Relaxed structures from a DFT study of interstitial O in amorphous In-Ga oxide (In:Ga = 1:5)

They can include metastable forms and reference structures, such as a clean host or a free molecule. Learned potentials proposed many of the starting structures, and made any amorphous part.

A periodic cell (Ga60In12O109, charge -2), relaxed in HSE06:
181
Lattice="12.9408 0 0 0 12.9408 0 0 0 12.9408" pbc="T T T"
Ga 6.148 5.333 0.064
O 9.604 12.338 0.06
In 12.227 8.156 0.166
O 6.15 8.625 0.168
Ga 10.036 1.23 0.358
O 8.28 1.768 0.445
O 5.796 1.978 0.391
O 2.89 2.211 0.403
Ga 7.97 8.336 0.391
Ga 5.162 10.254 0.406
O 8.62 10.002 0.645
In 2.769 0.196 0.794
O 7.517 4.298 0.839
O 6.518 11.57 0.821
O 1.132 8.452 0.969
Ga 5.654 0.226 1.099
O 0.226 3.331 1.099
O 12.937 6.088 1.119
O 11.663 0.611 1.187
O 10.496 2.84 1.297
O 11.837 10.873 1.342
Ga 2.006 3.377 1.542
Ga 9.313 4.223 1.486
Ga 1.946 6.755 1.532
O 10.661 8.186 1.457
O 1.436 11.814 1.485
O 5.434 6.121 1.551
O 2.841 5.023 1.653
O 8.13 7.092 1.699
Ga 6.983 2.591 1.777
In 2.288 9.926 1.857
Ga 12.082 2.212 2.139
In 10.057 10.096 2.131
O 4.506 10.35 2.224
Ga 12.72 12.366 2.224
O 4.24 0.081 2.309
O 10.379 5.484 2.268
O 6.905 0.812 2.521
Ga 4.432 4.923 2.735
O 3.123 7.999 2.687
O 0.591 1.125 2.789
O 5.195 3.147 2.84
Ga 6.707 6.835 2.818
Ga 12.21 5.874 2.888
Ga 9.704 7.189 2.931
O 8.328 3.25 3.008
O 9.677 11.82 3.341
O 2.079 3.167 3.384
O 1.196 6.476 3.398
Ga 7.976 12.631 3.495
O 9.238 8.932 3.632
Ga 4.466 8.956 3.571
Ga 4.924 11.83 3.642
O 6.179 8.346 3.759
O 1.343 9.659 3.765
O 11.204 2.226 3.912
O 5.871 5.569 3.865
O 11.386 7.197 3.933
O 6.766 11.331 3.922
O 12.41 11.815 4.001
O 12.702 4.505 4.092
Ga 9.419 2.322 4.247
O 8.411 6.324 4.192
Ga 1.564 1.577 4.312
Ga 4.761 2.118 4.341
Ga 1.685 4.809 4.344
O 3.495 5.238 4.387
Ga 1.893 7.957 4.379
In 7.307 4.341 4.681
In 7.656 9.617 4.744
O 4.158 10.47 4.653
Ga 0.993 11.135 4.838
O 4.801 0.33 4.863
O 8.571 0.816 4.881
Ga 10.782 11.494 4.921
O 1.968 12.759 4.907
Ga 12.121 3.179 5.237
O 3.603 8.093 5.276
O 6.173 2.731 5.377
Ga 11.798 8.147 5.428
O 3.2 2.148 5.474
O 9.086 3.593 5.494
In 4.779 6.311 5.64
O 11.655 9.993 5.72
O 0.672 2.274 5.793
O 0.593 7.55 5.864
O 9.071 10.879 5.873
Ga 8.236 6.567 6.022
Ga 3.309 0.294 6.125
O 1.504 4.81 6.271
O 6.662 5.613 6.309
O 1.783 10.431 6.309
O 10.708 12.819 6.339
O 7.745 8.268 6.37
Ga 3.777 9.918 6.385
Ga 8.758 12.617 6.475
O 10.505 7.842 6.738
O 6.92 12.884 6.662
Ga 6.777 1.796 6.784
O 11.328 3.343 6.861
Ga 2.051 3.051 7.027
O 5.771 9.961 6.96
O 3.952 11.813 7.106
O 9.257 5.616 7.235
Ga 0.734 6.209 7.196
Ga 9.519 3.764 7.333
In 10.356 9.757 7.525
Ga 5.711 11.764 7.503
O 4.313 6.477 7.646
O 2.599 1.152 7.846
O 8.072 2.681 7.814
O 3.689 3.533 7.927
Ga 7.006 8.962 7.89
O 3.183 9.107 7.982
Ga 1.551 9.956 8.026
Ga 10.89 12.838 8.193
O 5.753 1.845 8.294
O 12.102 6.092 8.301
Ga 10.338 6.698 8.263
O 8.425 9.99 8.441
O 9.017 12.818 8.402
Ga 12.069 3.054 8.575
O 0.936 3.371 8.595
O 0.019 9.19 8.604
Ga 4.538 4.952 8.656
O 1.604 6.801 8.711
O 11.16 11.166 8.845
Ga 3.32 7.457 8.927
O 11.87 1.188 8.971
Ga 4.076 1.921 9.012
O 10.416 3.681 9.131
O 6.332 4.696 9.158
O 1.412 11.392 9.228
O 6.289 11.73 9.213
O 6.601 7.833 9.3
Ga 2.177 0.071 9.395
Ga 6.923 2.922 9.363
O 10.533 8.287 9.412
Ga 8.097 11.572 9.437
O 3.974 0.134 9.813
O 9.087 6.04 9.792
In 12.861 7.458 9.786
Ga 7.241 6.138 9.868
O 3.83 5.867 10.071
In 12.676 10.571 10.234
Ga 1.459 3.081 10.428
O 3.313 2.8 10.499
O 3.62 8.419 10.52
O 1.22 1.135 10.579
O 8.183 2.881 10.733
O 5.768 2.238 10.807
Ga 9.726 9.202 10.816
Ga 12.277 1.133 10.851
O 12.494 3.12 10.882
Ga 9.984 3.207 10.85
Ga 5.307 12.241 10.861
O 8.62 10.662 10.952
In 5.592 8.424 11.091
O 0.739 8.808 11.252
Ga 9.974 6.27 11.388
O 12.303 12.277 11.439
O 7.144 12.831 11.402
O 10.558 1.581 11.53
O 11.821 6.652 11.496
O 5.523 10.494 11.456
O 1.565 4.566 11.611
O 6.603 6.415 11.581
Ga 3.202 5.413 11.728
O 11.232 9.819 11.754
Ga 7.223 1.701 11.881
O 9.056 7.813 11.877
Ga 2.444 8.591 11.992
Ga 4.381 2.579 12.088
O 10.236 4.602 12.147
O 4.626 4.415 12.422
In 12.535 4.637 12.498
O 4.413 12.855 12.507
Ga 7.982 11.504 12.576
O 2.762 6.898 12.706
Ga 11.207 11.518 12.684
O 3.285 9.923 12.929
